Relaxed surfaces of La2Pd6Si (R-3m)

Miller indices refer to the conventional cell with roughly a = 5.9 Å, c = 16.8 Å. A slab's termination, or an adsorbate's site, needn't be the most stable one. Unless it was free, the lattice is the bulk crystal's, which may come from another functional.

A (0001) slab (6 La, 18 Pd and 3 Si atoms), relaxed in r2SCAN:
27
Lattice="5.8093 0 0 -2.9047 5.031 0 0 0 30.6105" pbc="T T F"
Pd 0 1.733 7.941
Pd -1.404 4.164 7.941
Pd 1.404 4.164 7.941
La 2.905 1.677 8.448
Si 0 0 9.609
La 0 3.354 10.7
Pd 1.491 0.861 11.297
Pd 4.318 0.861 11.297
Pd 2.905 3.309 11.297
Pd 2.905 0.037 13.59
Pd 1.484 2.497 13.59
Pd 4.325 2.497 13.59
La 0 0 14.119
Si 0 3.354 15.305
La 2.905 1.677 16.491
Pd 0 1.64 17.02
Pd -1.484 4.211 17.02
Pd 1.484 4.211 17.02
Pd 1.414 0.816 19.313
Pd 4.396 0.816 19.313
Pd 2.905 3.399 19.313
La 0 3.354 19.91
Si 2.905 1.677 21.001
La 0 0 22.163
Pd -1.404 2.544 22.669
Pd 1.404 2.544 22.669
Pd 0 4.975 22.669

A (10-11) slab (6 La, 18 Pd and 3 Si atoms), relaxed in r2SCAN:
27
Lattice="5.8093 0 0 -2.9047 5.9935 0 0 0 27.9111" pbc="T T F"
Pd 1.48 1.31 7.828
Pd 4.329 1.31 7.828
La 0 4.165 7.792
Pd 2.905 3.663 8.188
Si 2.905 5.92 9.085
Pd 0 2.102 10.292
La 2.905 1.515 10.355
Pd -1.388 4.565 10.429
Pd 1.388 4.565 10.429
Pd 1.42 2.808 12.652
Pd 4.389 2.808 12.652
La 2.905 5.791 12.669
Pd 0 5.243 12.818
Si 2.905 1.408 13.956
Pd 2.905 3.566 15.093
La 0 3.018 15.242
Pd 1.42 0.007 15.259
Pd 4.389 0.007 15.259
Pd -1.517 4.243 17.482
Pd 1.517 4.243 17.482
Pd 0 0.713 17.619
La 2.905 1.3 17.556
Si 0 2.889 18.826
Pd 0 5.146 19.723
Pd 1.48 1.505 20.083
Pd 4.329 1.505 20.083
La 2.905 4.644 20.119

A (20-25) slab (12 La, 36 Pd and 6 Si atoms), relaxed in r2SCAN:
54
Lattice="5.8093 0 0 -2.9047 14.239 0 0 0 29.2268" pbc="T T F"
Pd -1.411 13.55 8.075
Pd 1.411 13.55 8.075
La 0 11.226 9.204
Pd 2.905 11.303 9.45
Pd -1.535 8.774 9.814
Pd 1.535 8.774 9.814
Si 2.905 13.886 9.803
La 2.905 1.249 10.037
Pd 0 2.002 10.116
La 2.905 6.294 10.788
Pd 0 6.188 11.095
Pd -1.394 12.904 11.412
Pd 1.394 12.904 11.412
Pd 1.429 3.775 11.608
Pd 4.381 3.775 11.608
Si 0 8.519 11.584
La 2.905 10.246 12.261
Pd 0 10.721 12.458
La 0 0.857 12.888
Pd 2.905 0.387 13.184
Si 2.905 2.835 13.259
Pd -1.508 7.675 13.281
Pd 1.508 7.675 13.281
Pd 2.905 5.264 13.848
La 0 4.98 13.956
Pd -1.465 12.35 14.155
Pd 1.465 12.35 14.155
Pd 1.465 2.176 15.072
Pd 4.344 2.176 15.072
La 0 9.546 15.271
Pd 2.905 9.262 15.378
Pd 1.508 6.851 15.946
Pd 4.301 6.851 15.946
Si 2.905 11.691 15.968
Pd 2.905 14.139 16.043
La 0 13.669 16.339
Pd 0 3.806 16.768
La 2.905 4.28 16.966
Si 0 6.007 17.643
Pd -1.429 10.751 17.619
Pd 1.429 10.751 17.619
Pd 1.394 1.622 17.814
Pd 4.415 1.622 17.814
Pd 0 8.338 18.131
La 2.905 8.232 18.439
Pd 0 12.524 19.111
La 2.905 13.277 19.19
Si 2.905 0.64 19.424
Pd 1.535 5.752 19.413
Pd 4.274 5.752 19.413
Pd 2.905 3.223 19.777
La 0 3.3 20.023
Pd 1.411 0.976 21.152
Pd 4.398 0.976 21.152

A (10-14) slab (8 La, 24 Pd and 4 Si atoms), relaxed in r2SCAN:
36
Lattice="5.8093 0 0 0 8.8378 0 0 0 29.2084" pbc="T T F"
Pd 1.485 0.067 8.037
Pd 4.324 0.067 8.037
La 2.905 6.624 9.499
Pd 0 2.313 9.575
Si 0 8.762 9.83
La 2.905 1.805 9.884
Pd 0 6.364 10.109
Pd 1.424 4.202 11.014
Pd 4.385 4.202 11.014
Pd 1.519 8.253 11.643
Pd 4.29 8.253 11.643
La 0 1.716 12.756
Pd 2.905 6.115 12.82
Si 2.905 3.684 12.857
La 0 5.803 13.137
Pd 2.905 1.31 13.199
Pd 1.48 8.047 14.451
Pd 4.329 8.047 14.451
Pd 1.425 3.408 14.757
Pd 4.385 3.408 14.757
Pd 0 1.308 16.009
La 2.905 5.653 16.071
Pd 0 5.341 16.389
Si 0 7.772 16.351
La 2.905 0.902 16.452
Pd 1.386 3.203 17.565
Pd 4.424 3.203 17.565
Pd 1.481 7.254 18.195
Pd 4.329 7.254 18.195
Pd 2.905 5.091 19.099
La 0 0.813 19.325
Si 2.905 2.693 19.378
Pd 2.905 0.305 19.633
La 0 4.831 19.709
Pd 1.42 2.551 21.172
Pd 4.39 2.551 21.172
